Relaxed structures from a DFT study of Y in place of Zr paired with a vacancy of O at the 180° domain wall on (010) in polar orthorhombic (Pca21) ZrO2

They can include metastable forms and reference structures, such as a clean host or a free molecule. Learned potentials proposed many of the starting structures, and made any amorphous part.

The defect with the wall at one place (O111YZr55, charge +1), relaxed in r2SCAN+rVV10:
167
Lattice="5.0826 5.2714 0 -5.0826 5.2714 0 0.0007 0.0002 35.3542" pbc="T T T"
O -1.277 1.374 0.235
O -3.819 6.53 0.235
O 1.264 6.53 0.235
O -1.277 6.646 0.235
Zr 0.022 2.811 1.174
Zr -2.519 5.093 1.173
Zr 2.563 5.093 1.173
Zr 0.022 8.082 1.174
O -3.163 3.303 2.137
O 1.92 3.303 2.136
O -0.622 4.6 2.136
O -0.622 9.871 2.137
O -0.612 1.963 2.916
O -3.153 5.939 2.916
O 1.929 5.939 2.916
O -0.612 7.234 2.916
Zr 0.041 0.168 3.872
Zr 0.041 5.44 3.872
Zr -2.501 7.732 3.872
Zr 2.582 7.732 3.872
O -1.232 3.875 4.838
O -3.773 4.024 4.839
O 1.31 4.024 4.838
O -1.232 9.147 4.839
O 1.315 1.39 5.258
O -1.227 6.509 5.258
O 3.856 6.509 5.258
O 1.315 6.661 5.258
Zr 0.039 2.801 6.206
Zr -2.502 5.097 6.205
Zr 2.581 5.096 6.205
Zr 0.039 8.073 6.206
O -3.157 3.305 7.182
O 1.926 3.305 7.181
O -0.616 4.592 7.181
O -0.616 9.863 7.182
O -0.618 1.963 7.961
O -3.16 5.933 7.961
O 1.924 5.932 7.96
O -0.617 7.235 7.96
Zr 0.024 0.172 8.905
Zr 0.025 5.442 8.904
Zr -2.517 7.724 8.904
Zr 2.566 7.724 8.904
O 1.268 3.891 9.862
O -1.274 4.002 9.862
O 3.809 4.002 9.864
O 1.267 9.163 9.862
O 1.295 1.372 10.309
O -1.246 6.522 10.307
O 3.836 6.521 10.309
O 1.294 6.644 10.308
Zr -0.01 2.804 11.222
Zr -2.55 5.089 11.219
Zr 2.529 5.09 11.222
Zr -0.011 8.075 11.219
O -1.9 3.305 12.218
O 3.184 3.308 12.219
O 0.637 4.589 12.213
O 0.648 9.852 12.222
O 0.611 1.956 12.985
O -1.931 5.933 12.981
O 3.149 5.937 12.986
O 0.611 7.228 12.986
Zr -0.053 0.16 13.915
Zr -0.058 5.432 13.919
Zr -2.595 7.729 13.919
Zr 2.477 7.734 13.916
O 1.226 3.863 14.918
O -1.323 4.032 14.931
O 3.772 4.035 14.929
O 1.213 9.126 14.955
O -1.343 1.405 15.319
O -3.884 6.474 15.327
O 1.197 6.487 15.335
O -1.337 6.68 15.315
Zr -0.058 2.781 16.252
Zr -2.59 5.093 16.279
Zr 2.501 5.11 16.253
Zr -0.054 8.053 16.275
O -1.858 3.337 17.332
O 3.219 3.364 17.296
O 0.706 4.53 17.295
O 0.725 9.776 17.413
O 0.624 1.908 17.968
O -1.87 5.986 17.952
O 3.151 5.993 18.012
O 0.628 7.217 18.031
Zr -0.057 5.387 18.918
Zr -2.673 7.751 18.911
Zr -0.137 0.149 18.987
Zr 2.421 7.764 19.001
O 1.161 3.775 20.025
O 3.707 4.023 19.999
O -1.368 4.085 19.964
O -3.911 6.4 20.314
O 1.156 6.397 20.337
O -1.39 6.679 20.271
O -1.377 1.467 20.352
O 1.169 9.091 20.394
Zr -2.481 5.195 21.286
Zr -0.083 2.774 21.405
Zr 2.48 5.121 21.369
Zr -0.179 7.869 21.371
O -1.846 3.525 22.432
O 0.754 4.514 22.415
O -1.562 8.868 22.538
O 0.909 1.75 22.858
O -1.643 6.171 22.888
O 3.21 6.167 22.942
O 0.756 7.328 23.045
Y -0.131 0.151 24.123
Zr -0.003 5.45 24.102
Zr -2.553 7.763 24.128
Zr 2.53 7.786 24.119
O 1.19 3.857 25.032
O -1.315 4.106 25.063
O 1.231 9.118 25.071
O 3.684 4.005 25.179
O 1.24 6.495 25.428
O -1.287 6.684 25.404
O -1.324 1.435 25.471
O -3.8 6.584 25.473
Zr -0.032 2.805 26.472
Zr -2.592 5.129 26.463
Zr 2.478 5.107 26.504
Zr -0.044 8.079 26.474
O -1.891 3.339 27.43
O 0.653 4.58 27.434
O 0.648 9.866 27.421
O 3.207 3.33 27.492
O -1.862 5.981 28.144
O 0.683 7.202 28.144
O 0.66 1.943 28.168
O 3.214 5.976 28.163
Zr -0.031 0.166 29.171
Zr -0.031 5.443 29.174
Zr -2.574 7.744 29.185
Zr 2.519 7.752 29.162
O 1.228 3.873 30.124
O -1.312 4.046 30.122
O 3.773 4.048 30.138
O 1.229 9.141 30.115
O -1.303 1.405 30.526
O -3.847 6.504 30.535
O 1.238 6.514 30.525
O -1.301 6.67 30.527
Zr -0.037 2.807 31.514
Zr -2.577 5.1 31.515
Zr 2.504 5.107 31.514
Zr -0.034 8.081 31.513
O -1.919 3.306 32.463
O 3.163 3.307 32.465
O 0.621 4.602 32.464
O 0.627 9.869 32.466
O 0.638 1.963 33.238
O -1.902 5.944 33.237
O 3.183 5.945 33.238
O 0.64 7.233 33.237
Zr -0.008 0.176 34.212
Zr -0.009 5.447 34.212
Zr -2.55 7.731 34.211
Zr 2.532 7.73 34.212
O -1.25 3.894 35.142
O -3.791 4.011 35.144
O 1.291 4.011 35.143
O -1.25 9.166 35.143

The defect with the wall at one place (O111YZr55, charge +1), relaxed in r2SCAN+rVV10:
167
Lattice="5.0826 5.2714 0 -5.0826 5.2714 0 0.0007 0.0002 35.3542" pbc="T T T"
O -1.231 1.372 0.216
O -3.772 6.521 0.216
O 1.31 6.522 0.214
O -1.231 6.644 0.216
Zr 0.073 2.804 1.129
Zr -2.466 5.09 1.13
Zr 2.613 5.089 1.127
Zr 0.074 8.075 1.127
O -3.121 3.308 2.127
O 1.963 3.306 2.126
O -0.574 4.589 2.121
O -0.585 9.852 2.129
O -0.547 1.957 2.892
O -3.085 5.937 2.894
O 1.994 5.934 2.888
O -0.547 7.229 2.894
Zr 0.117 0.16 3.822
Zr 0.121 5.433 3.827
Zr -2.414 7.735 3.824
Zr 2.658 7.729 3.827
O -1.162 3.863 4.826
O -3.709 4.036 4.837
O 1.387 4.033 4.839
O -1.149 9.126 4.863
O -1.135 1.202 5.234
O -1.133 6.487 5.242
O -3.676 6.678 5.226
O 1.4 6.682 5.222
Zr 0.121 2.781 6.16
Zr -2.438 5.111 6.161
Zr 2.653 5.094 6.188
Zr 0.117 8.053 6.184
O 1.918 3.34 7.242
O -3.16 3.367 7.205
O -0.646 4.529 7.205
O -0.665 9.775 7.323
O -0.563 1.906 7.872
O -3.09 5.996 7.917
O 1.931 5.989 7.858
O -0.567 7.216 7.938
Zr -2.346 2.48 8.818
Zr 0.12 5.387 8.826
Zr -4.88 5.42 8.893
Zr -2.357 7.767 8.909
O -1.096 3.772 9.935
O -3.643 4.024 9.909
O 1.432 4.088 9.873
O -1.093 6.393 10.245
O 3.975 6.398 10.217
O 1.455 6.681 10.178
O -3.643 6.741 10.257
O -1.107 9.088 10.306
Zr 2.545 5.197 11.195
Zr 0.145 2.771 11.315
Zr -2.419 5.122 11.278
Zr 0.242 7.866 11.283
O 1.903 3.53 12.343
O -0.701 4.507 12.329
O -3.467 3.601 12.45
O -0.858 1.74 12.76
O -3.16 6.172 12.843
O 1.693 6.175 12.79
O -0.703 7.322 12.95
Y -4.892 5.419 14.029
Zr 0.062 5.447 14.01
Zr -2.472 7.784 14.027
Zr 2.612 7.761 14.035
O -1.13 3.852 14.941
O 1.375 4.104 14.972
O -1.171 9.114 14.979
O -3.624 4.003 15.089
O -1.181 6.49 15.335
O 1.347 6.682 15.31
O -1.224 1.308 15.379
O -3.699 6.704 15.378
Zr 0.092 2.801 16.381
Zr -2.419 5.103 16.413
Zr 2.652 5.126 16.371
Zr 0.104 8.075 16.383
O 1.95 3.335 17.338
O -0.594 4.575 17.343
O -0.59 9.862 17.329
O -3.149 3.327 17.401
O -0.602 1.938 18.075
O -3.156 5.973 18.071
O 1.92 5.977 18.051
O -0.625 7.197 18.052
Zr 0.09 0.162 19.08
Zr 0.091 5.439 19.083
Zr -2.459 7.749 19.07
Zr 2.634 7.74 19.094
O -1.168 3.869 20.032
O -3.713 4.044 20.047
O 1.372 4.042 20.03
O -1.169 9.137 20.023
O -1.175 1.229 20.443
O -1.178 6.511 20.433
O -3.72 6.672 20.434
O 1.361 6.666 20.436
Zr 0.097 2.803 21.422
Zr -2.444 5.103 21.422
Zr 2.638 5.096 21.423
Zr 0.094 8.077 21.422
O -3.102 3.303 22.373
O 1.98 3.302 22.371
O -0.561 4.598 22.372
O -0.566 9.865 22.375
O -0.577 1.959 23.146
O -3.122 5.941 23.146
O 1.963 5.941 23.146
O -0.579 7.23 23.145
Zr 0.07 0.172 24.12
Zr 0.07 5.444 24.12
Zr -2.471 7.727 24.12
Zr 2.612 7.728 24.119
O 1.312 3.89 25.05
O -1.23 4.008 25.051
O 3.853 4.007 25.052
O 1.311 9.162 25.051
O -1.203 1.255 25.497
O -1.204 6.527 25.497
O -3.745 6.643 25.498
O 1.338 6.643 25.497
Zr 0.039 2.808 26.436
Zr -2.502 5.09 26.436
Zr 2.58 5.09 26.436
Zr 0.039 8.079 26.436
O -1.858 3.3 27.399
O -4.399 4.597 27.399
O 0.683 4.597 27.398
O -1.858 8.572 27.399
O 0.673 1.96 28.178
O -1.868 5.937 28.178
O 3.215 5.937 28.178
O 0.674 7.232 28.178
Zr 0.021 0.166 29.134
Zr 0.021 5.438 29.134
Zr -2.52 7.73 29.134
Zr 2.563 7.73 29.134
O 1.294 3.874 30.1
O -1.247 4.022 30.1
O 3.836 4.022 30.101
O 1.294 9.145 30.101
O -1.252 1.388 30.52
O -3.794 6.508 30.52
O 1.289 6.508 30.52
O -1.252 6.66 30.52
Zr 0.024 2.8 31.467
Zr -2.518 5.095 31.467
Zr 2.565 5.095 31.467
Zr 0.023 8.072 31.468
O -1.862 3.304 32.443
O -4.403 4.591 32.444
O 0.679 4.591 32.443
O -1.863 8.575 32.444
O 0.681 1.963 33.222
O -1.86 5.932 33.222
O 3.223 5.932 33.222
O 0.681 7.234 33.222
Zr 0.04 0.171 34.167
Zr 0.039 5.442 34.166
Zr -2.502 7.723 34.166
Zr 2.581 7.723 34.166
O -1.204 3.891 35.123
O -3.745 4.002 35.126
O 1.338 4.002 35.124
O -1.203 9.163 35.124

The defect with the wall at one place (O111YZr55, charge +1), relaxed in r2SCAN+rVV10:
167
Lattice="5.0826 5.2714 0 -5.0826 5.2714 0 0.0007 0.0002 35.3542" pbc="T T T"
O -1.291 1.375 0.227
O -3.832 6.526 0.227
O 1.251 6.526 0.227
O -1.291 6.646 0.228
Zr 0.011 2.808 1.153
Zr -2.53 5.091 1.152
Zr 2.553 5.092 1.152
Zr 0.011 8.08 1.153
O -3.175 3.303 2.13
O 1.907 3.303 2.129
O -0.635 4.595 2.13
O -0.634 9.867 2.129
O -0.617 1.962 2.909
O -3.159 5.935 2.908
O 1.923 5.935 2.909
O -0.617 7.234 2.908
Zr 0.035 0.167 3.852
Zr 0.036 5.438 3.851
Zr -2.506 7.73 3.85
Zr 2.577 7.729 3.851
O -1.24 3.873 4.833
O -3.781 4.021 4.832
O 1.3 4.022 4.832
O -1.241 9.146 4.83
O -1.229 6.506 5.25
O 1.313 1.389 5.251
O 3.854 6.506 5.252
O 1.313 6.661 5.253
Zr 0.035 2.798 6.187
Zr -2.507 5.096 6.183
Zr 2.574 5.095 6.187
Zr 0.032 8.07 6.184
O -3.171 3.311 7.183
O 1.922 3.304 7.175
O -0.625 4.587 7.177
O -0.624 9.86 7.173
O -0.617 7.234 7.95
O -0.622 1.964 7.954
O -3.16 5.93 7.952
O 1.923 5.932 7.957
Zr 0.028 0.169 8.879
Zr 0.024 5.441 8.885
Zr -2.514 7.719 8.887
Zr 2.56 7.725 8.886
O 1.271 3.89 9.85
O -1.276 3.997 9.861
O 3.818 4.001 9.858
O 1.259 9.163 9.88
O 1.297 1.363 10.302
O -1.241 6.519 10.295
O 3.84 6.517 10.296
O 1.296 6.644 10.309
Zr -0.017 2.788 11.194
Zr -2.547 5.082 11.217
Zr 2.538 5.094 11.194
Zr -0.01 8.07 11.215
O -1.88 3.307 12.24
O 3.198 3.328 12.205
O 0.682 4.564 12.201
O 0.697 9.809 12.313
O 0.602 1.935 12.949
O -1.897 5.955 12.933
O 3.136 5.964 12.982
O 0.61 7.244 13.001
Zr -0.111 0.155 13.939
Zr -0.037 5.394 13.862
Zr -2.65 7.739 13.859
Zr 2.445 7.744 13.94
O 3.73 4.008 14.925
O -1.343 4.062 14.888
O 1.187 3.793 14.952
O -1.36 6.663 15.227
O -1.355 1.444 15.309
O -3.885 6.414 15.279
O 1.18 6.413 15.283
O 1.183 9.112 15.305
Zr -2.456 5.174 16.22
Zr -0.063 2.779 16.334
Zr 2.488 5.112 16.305
Zr -0.155 7.883 16.292
O 0.725 4.539 17.33
O -1.855 3.492 17.352
O -1.586 8.837 17.452
O 0.869 1.786 17.828
O -1.695 6.132 17.861
O 3.17 6.131 17.909
O 0.728 7.343 17.991
Zr -0.008 5.449 19.042
Y -0.129 0.156 19.07
Zr -2.555 7.758 19.071
Zr 2.525 7.782 19.058
O 1.19 3.863 19.966
O -1.316 4.098 19.998
O 1.233 9.121 20.012
O 3.684 4 20.112
O -1.327 1.435 20.415
O 1.237 6.497 20.367
O -3.801 6.586 20.422
O -1.287 6.678 20.351
Zr -0.032 2.807 21.411
Zr -2.589 5.127 21.402
Zr 2.478 5.107 21.44
Zr -0.044 8.078 21.413
O -1.889 3.341 22.372
O 3.207 3.333 22.43
O 0.653 4.58 22.373
O 0.649 9.865 22.362
O 0.655 1.945 23.108
O -1.866 5.981 23.084
O 3.21 5.977 23.101
O 0.681 7.202 23.083
Zr -0.036 0.165 24.109
Zr -0.037 5.442 24.113
Zr -2.58 7.746 24.123
Zr 2.514 7.754 24.101
O 1.222 3.869 25.07
O -1.317 4.051 25.069
O 3.767 4.053 25.084
O 1.223 9.136 25.061
O -1.308 1.413 25.462
O -3.852 6.498 25.47
O 1.233 6.507 25.46
O -1.305 6.678 25.463
Zr -0.039 2.802 26.457
Zr -2.579 5.106 26.458
Zr 2.502 5.112 26.457
Zr -0.036 8.077 26.457
O -1.892 3.325 27.429
O 3.19 3.326 27.432
O 0.649 4.583 27.43
O 0.654 9.851 27.432
O 0.656 1.942 28.158
O -1.884 5.966 28.157
O 3.201 5.966 28.158
O 0.659 7.213 28.157
Zr -0.032 0.166 29.154
Zr -0.032 5.438 29.153
Zr -2.573 7.742 29.152
Zr 2.509 7.741 29.153
O 1.231 3.869 30.116
O -1.31 4.037 30.115
O 3.773 4.037 30.116
O 1.231 9.14 30.116
O -1.309 1.398 30.523
O -3.85 6.508 30.523
O 1.233 6.508 30.523
O -1.309 6.67 30.523
Zr -0.038 2.805 31.492
Zr -2.58 5.101 31.492
Zr 2.503 5.101 31.492
Zr -0.039 8.076 31.492
O -1.922 3.307 32.456
O 3.16 3.307 32.456
O 0.619 4.597 32.456
O 0.619 9.869 32.457
O 0.627 1.963 33.231
O -1.914 5.94 33.231
O 3.169 5.94 33.231
O 0.627 7.235 33.231
Zr -0.02 0.174 34.19
Zr -0.02 5.445 34.19
Zr -2.561 7.728 34.19
Zr 2.521 7.728 34.19
O -1.263 3.894 35.135
O -3.805 4.007 35.135
O 1.278 4.007 35.135
O -1.263 9.166 35.135

The defect with the wall at one place (O111YZr55, charge +1), relaxed in r2SCAN+rVV10:
167
Lattice="5.0826 5.2714 0 -5.0826 5.2714 0 0.0007 0.0002 35.3542" pbc="T T T"
O -1.296 1.372 0.227
O -3.837 6.523 0.226
O 1.246 6.523 0.226
O -1.296 6.643 0.227
Zr 2.547 5.088 1.15
Zr 0.005 2.804 1.151
Zr -2.536 5.088 1.15
Zr 0.006 8.075 1.152
O 1.898 3.3 2.131
O -0.644 4.588 2.133
O 1.899 8.572 2.132
O -0.644 9.86 2.132
O -0.623 1.955 2.907
O -3.166 5.93 2.906
O 1.917 5.93 2.906
O -0.623 7.227 2.906
Zr 0.033 0.158 3.849
Zr 0.034 5.43 3.849
Zr -2.509 7.724 3.848
Zr 2.575 7.723 3.848
O -1.243 3.859 4.841
O -3.784 4.018 4.84
O 1.297 4.019 4.838
O -1.244 9.132 4.838
O 1.311 1.387 5.247
O -1.231 6.489 5.246
O 3.852 6.489 5.247
O 1.312 6.661 5.248
Zr 0.028 2.783 6.189
Zr -2.513 5.09 6.185
Zr 2.568 5.09 6.188
Zr 0.025 8.056 6.187
O 1.883 3.311 7.197
O -0.665 4.554 7.208
O 1.87 8.591 7.211
O -0.664 9.828 7.204
O -0.643 1.926 7.932
O -3.185 5.937 7.932
O 1.894 5.937 7.936
O -0.643 7.201 7.93
Zr 0.05 0.141 8.882
Zr 0.037 5.418 8.889
Zr -2.499 7.72 8.881
Zr 2.58 7.719 8.883
O -1.244 3.838 9.893
O -3.768 4.02 9.924
O 1.302 4.011 9.881
O -1.232 9.117 9.889
O 1.331 1.383 10.293
O -1.22 6.477 10.289
O 3.873 6.476 10.287
O 1.332 6.667 10.305
Zr 0.036 2.767 11.216
Zr -2.502 5.095 11.241
Zr 2.593 5.082 11.213
Zr 0.035 8.059 11.244
O 1.876 3.305 12.229
O -0.637 4.548 12.211
O -0.649 9.836 12.256
O 1.844 8.615 12.361
O -0.642 1.923 13.006
O -3.186 5.91 13.007
O 1.943 5.923 12.972
O -0.64 7.188 12.963
Zr 0.092 5.399 13.866
Zr -2.528 7.734 13.908
Zr 0.042 0.138 13.973
Zr 2.622 7.699 13.958
O 1.266 3.886 14.919
O 3.798 3.947 14.897
O -1.28 3.992 14.862
O -1.183 6.486 15.267
O -3.72 6.659 15.348
O 1.333 6.654 15.291
O 3.892 6.49 15.381
O 1.18 9.286 15.356
Zr -2.377 5.143 16.243
Zr 0.02 2.804 16.313
Zr 2.532 5.102 16.306
Zr -0.096 7.914 16.263
O 0.643 4.636 17.25
O -1.861 3.413 17.309
O -1.679 8.764 17.383
O 0.775 1.886 17.917
O -1.819 6.058 17.957
O 3.071 6.055 17.992
O 0.653 7.403 18.027
Zr -0.009 5.463 19.048
Y -0.114 0.183 19.091
Zr -2.558 7.761 19.09
Zr 2.523 7.784 19.059
O 1.197 3.896 19.954
O -1.305 4.091 19.99
O 1.248 9.141 20.02
O 3.697 3.997 20.096
O -1.324 1.442 20.432
O 1.238 6.52 20.375
O -1.279 6.674 20.376
O 1.286 1.335 20.452
Zr -0.028 2.824 21.413
Zr -2.578 5.131 21.404
Zr 2.485 5.119 21.432
Zr -0.036 8.09 21.413
O 3.198 3.341 22.42
O -1.889 3.351 22.374
O -4.438 4.609 22.362
O 0.65 4.6 22.366
O 0.643 1.964 23.119
O -1.875 5.987 23.095
O 3.2 5.982 23.106
O 0.673 7.217 23.091
Zr -0.036 0.176 24.109
Zr -0.037 5.452 24.114
Zr -2.58 7.756 24.121
Zr 2.514 7.761 24.104
O 1.223 3.88 25.069
O -1.316 4.058 25.07
O 3.768 4.059 25.081
O 1.224 9.146 25.062
O -1.308 1.419 25.465
O -3.851 6.508 25.472
O 1.234 6.517 25.463
O -1.305 6.685 25.465
Zr -0.038 2.81 26.456
Zr -2.579 5.113 26.456
Zr 2.503 5.118 26.455
Zr -0.035 8.085 26.456
O -1.893 3.331 27.429
O 3.189 3.332 27.431
O 0.649 4.59 27.43
O 0.653 9.858 27.432
O 0.653 1.948 28.159
O -1.886 5.97 28.158
O 3.198 5.971 28.159
O 0.655 7.219 28.158
Zr -0.034 0.17 29.152
Zr -0.035 5.442 29.152
Zr -2.576 7.746 29.15
Zr 2.507 7.745 29.151
O 1.229 3.873 30.116
O -1.312 4.04 30.115
O 3.771 4.04 30.116
O 1.229 9.144 30.116
O -1.312 1.401 30.523
O -3.853 6.511 30.523
O 1.23 6.511 30.523
O -1.312 6.672 30.523
Zr -0.041 2.806 31.491
Zr -2.583 5.102 31.489
Zr 2.5 5.102 31.489
Zr -0.041 8.078 31.491
O -1.926 3.308 32.456
O 3.156 3.308 32.456
O 0.616 4.598 32.456
O 0.617 9.869 32.456
O 0.622 1.963 33.231
O -1.918 5.94 33.23
O 3.165 5.94 33.231
O 0.622 7.234 33.231
Zr -0.025 0.172 34.189
Zr -0.025 5.444 34.189
Zr -2.566 7.727 34.187
Zr 2.517 7.727 34.187
O -1.268 3.892 35.135
O -3.81 4.004 35.136
O 1.273 4.004 35.136
O -1.268 9.163 35.135

The defect with the wall at one place (O111YZr55, charge +1), relaxed in r2SCAN+rVV10:
167
Lattice="5.0826 5.2714 0 -5.0826 5.2714 0 0.0007 0.0002 35.3542" pbc="T T T"
O -1.23 1.376 0.224
O -3.771 6.528 0.223
O 1.311 6.529 0.223
O -1.231 6.648 0.224
Zr 0.071 2.809 1.149
Zr -2.47 5.093 1.148
Zr 2.612 5.093 1.148
Zr 0.071 8.081 1.149
O -3.119 3.306 2.129
O 1.964 3.305 2.128
O -0.578 4.594 2.128
O -0.578 9.865 2.129
O -0.558 1.961 2.903
O -3.1 5.936 2.902
O 1.982 5.936 2.902
O -0.558 7.232 2.902
Zr 0.1 0.165 3.847
Zr 0.099 5.436 3.846
Zr -2.443 7.731 3.846
Zr 2.641 7.731 3.845
O -1.178 3.866 4.836
O -3.719 4.027 4.838
O 1.363 4.026 4.836
O -1.177 9.138 4.836
O -1.165 1.224 5.244
O -1.165 6.496 5.243
O -3.706 6.668 5.243
O 1.377 6.669 5.242
Zr 0.092 2.792 6.187
Zr -2.447 5.099 6.187
Zr 2.632 5.098 6.184
Zr 0.093 8.062 6.185
O -3.146 3.328 7.207
O 1.939 3.325 7.205
O -0.599 4.565 7.201
O -0.61 9.828 7.209
O -0.582 1.936 7.926
O 1.96 5.948 7.923
O -3.121 5.952 7.927
O -0.581 7.208 7.928
Zr 0.107 0.153 8.878
Zr 0.112 5.424 8.883
Zr -2.424 7.735 8.879
Zr 2.649 7.73 8.882
O -1.171 3.852 9.889
O -3.717 4.037 9.899
O 1.377 4.033 9.901
O -1.158 9.117 9.923
O -1.142 1.196 10.291
O -1.141 6.48 10.294
O -3.683 6.675 10.28
O 1.394 6.679 10.277
Zr 0.112 2.774 11.222
Zr -2.446 5.106 11.22
Zr 2.646 5.088 11.245
Zr 0.109 8.049 11.24
O 1.921 3.325 12.287
O -3.157 3.352 12.256
O -0.643 4.531 12.254
O -0.662 9.778 12.372
O -0.574 1.908 12.948
O 1.922 5.976 12.925
O -3.107 5.981 12.983
O -0.581 7.213 12.994
Zr -2.375 2.469 13.882
Zr 0.096 5.387 13.884
Zr -4.915 5.416 13.965
Zr -2.386 7.746 13.962
O 1.407 4.06 14.904
O -1.128 3.787 14.973
O -3.67 4.006 14.951
O -1.115 6.417 15.304
O 3.947 6.409 15.309
O -3.662 6.707 15.336
O 1.424 6.659 15.251
O -1.117 9.108 15.328
Zr 2.515 5.16 16.244
Zr -2.418 5.103 16.325
Zr 0.22 7.881 16.316
Zr 0.127 2.778 16.354
O 1.938 3.461 17.343
O -0.624 4.558 17.322
O -3.393 3.539 17.452
O -0.78 1.803 17.872
O 1.77 6.103 17.902
O -3.077 6.1 17.96
O -0.639 7.369 18.047
Y -4.901 5.432 19.1
Zr 0.021 5.456 19.069
Zr 2.58 7.713 19.096
Zr -2.488 7.783 19.081
O 1.263 3.927 19.974
O -1.253 4.019 19.973
O 3.807 4.011 19.984
O 1.356 9.084 20.123
O -1.246 1.343 20.448
O -1.213 6.54 20.413
O 1.312 6.598 20.386
O -3.719 6.676 20.462
Zr 0.031 2.827 21.412
Zr -2.497 5.093 21.432
Zr 2.58 5.117 21.401
Zr 0.018 8.072 21.422
O -1.821 3.344 22.391
O -4.409 4.621 22.36
O 0.696 4.619 22.351
O -1.854 8.597 22.356
O 0.69 1.973 23.127
O -1.836 5.978 23.122
O 3.231 5.967 23.12
O 0.711 7.234 23.109
Zr 0.022 0.182 24.11
Zr 0.027 5.446 24.113
Zr 2.573 7.749 24.12
Zr -2.52 7.755 24.113
O 1.286 3.883 25.065
O 3.827 4.05 25.063
O -1.252 4.053 25.072
O 1.288 9.151 25.061
O -1.245 1.413 25.474
O -3.784 6.519 25.469
O 1.296 6.516 25.467
O -1.243 6.686 25.467
Zr 0.027 2.814 26.457
Zr -2.516 5.117 26.453
Zr 2.567 5.114 26.455
Zr 0.026 8.085 26.453
O -1.833 3.333 27.427
O -4.374 4.593 27.424
O 0.711 4.592 27.428
O -1.833 8.604 27.425
O 0.714 1.952 28.159
O -1.826 5.972 28.158
O 3.256 5.971 28.159
O 0.714 7.223 28.157
Zr 2.57 7.748 29.15
Zr 0.029 0.173 29.151
Zr 0.028 5.445 29.151
Zr -2.512 7.748 29.15
O 1.292 3.876 30.112
O -1.248 4.043 30.113
O 3.834 4.042 30.112
O 1.292 9.148 30.112
O -1.248 1.403 30.521
O -3.789 6.515 30.521
O 1.294 6.515 30.521
O -1.248 6.675 30.521
Zr 0.023 2.81 31.489
Zr -2.519 5.105 31.488
Zr 2.564 5.105 31.488
Zr 0.023 8.081 31.489
O -1.863 3.311 32.453
O -4.403 4.602 32.453
O 0.68 4.602 32.453
O -1.862 8.583 32.453
O 0.687 1.967 33.228
O -1.854 5.944 33.228
O 3.229 5.943 33.228
O 0.687 7.239 33.228
Zr 0.04 0.177 34.187
Zr 0.04 5.448 34.187
Zr -2.501 7.731 34.186
Zr 2.582 7.731 34.186
O -1.203 3.896 35.131
O -3.744 4.009 35.132
O 1.338 4.009 35.132
O -1.202 9.168 35.131
